Relaxed structures: Al0.3125Ga0.6875As0.5625P0.4375/In0.25Al0.75As0.3125P0.6875 on In0.25Al0.75P(001)

Each layer is strained to the substrate's lattice, and an alloy is one quasirandom cell.

A superlattice of the two layers (Al23As18Ga18In7P30), relaxed in r2SCAN:
96
Lattice="7.8758 0 0 0 7.8758 0 0 0 33.708" pbc="T T T"
Ga 0.003 3.951 0.719
Ga 0 7.863 0.709
Ga 3.953 7.874 0.73
Ga 3.947 3.938 0.763
P 5.926 3.943 2.073
P 5.921 7.87 2.063
As 1.96 3.944 2.162
As 1.968 7.867 2.157
Al 5.951 1.969 3.412
Ga 5.913 5.906 3.441
Ga 1.93 1.975 3.557
Ga 1.969 5.898 3.583
As 3.98 1.974 4.873
P 7.836 1.976 4.86
P 3.977 5.899 4.854
P 7.84 5.901 4.856
Al 7.822 3.943 6.211
Al 3.952 7.82 6.231
Al 7.86 7.872 6.176
Ga 3.997 3.992 6.267
As 1.953 3.95 7.625
P 5.928 3.954 7.635
As 1.95 7.859 7.623
As 5.925 7.861 7.631
Al 1.968 1.966 9.045
Ga 5.911 2.01 8.99
Ga 5.957 5.868 9.034
Ga 1.915 5.904 9.091
As 3.963 1.966 10.445
As 3.962 5.909 10.44
As 7.852 1.974 10.456
P 7.846 5.901 10.451
Ga 7.817 3.991 11.842
Ga 7.811 7.822 11.842
Ga 3.997 3.943 11.86
Ga 4.001 7.87 11.887
As 1.973 3.955 13.192
As 1.954 7.858 13.231
P 5.903 3.953 13.251
P 5.921 7.857 13.284
Ga 1.931 1.993 14.603
Al 5.936 1.983 14.594
Ga 5.886 5.889 14.649
Ga 1.982 5.881 14.659
P 0.008 2.079 15.943
As 3.92 1.973 16.014
P 0.012 5.802 15.951
P 3.915 5.898 16.037
In 0.079 0.002 17.37
Al 0.035 3.939 17.398
Al 3.903 3.972 17.434
Al 3.852 7.838 17.407
P 5.916 3.946 18.667
P 1.962 3.939 18.85
As 5.815 7.871 18.775
P 2.057 0.001 18.949
Al 1.984 1.99 20.277
In 5.895 2.04 20.305
In 5.901 5.838 20.319
Al 1.979 5.888 20.26
P 0.102 1.985 21.737
P 0.121 5.892 21.722
P 3.817 5.883 21.744
P 3.835 1.993 21.759
Al 0.008 7.864 23.042
Al 3.889 3.945 23.094
Al 0.049 3.951 23.084
Al 3.925 7.869 23.053
P 5.901 4.022 24.351
P 5.908 7.793 24.367
As 1.96 0.014 24.511
P 1.974 3.931 24.479
Al 1.98 5.847 25.848
Al 5.885 5.895 25.801
Al 1.942 2.038 25.887
In 5.917 1.982 25.865
As 7.874 5.79 27.222
P 0.105 2.086 27.32
As 3.925 5.891 27.31
As 3.82 1.981 27.407
In 0.113 0.012 28.73
Al 0.049 3.92 28.785
Al 3.901 3.956 28.82
Al 3.833 7.853 28.776
P 5.922 3.929 30.033
As 5.823 0.006 30.102
P 1.969 3.949 30.252
P 2.065 7.865 30.351
In 5.899 5.85 31.65
Al 1.991 1.99 31.663
In 5.9 2.024 31.668
Al 1.989 5.885 31.67
P 0.099 1.977 33.097
P 3.852 1.991 33.13
P 0.092 5.899 33.084
P 3.856 5.883 33.125
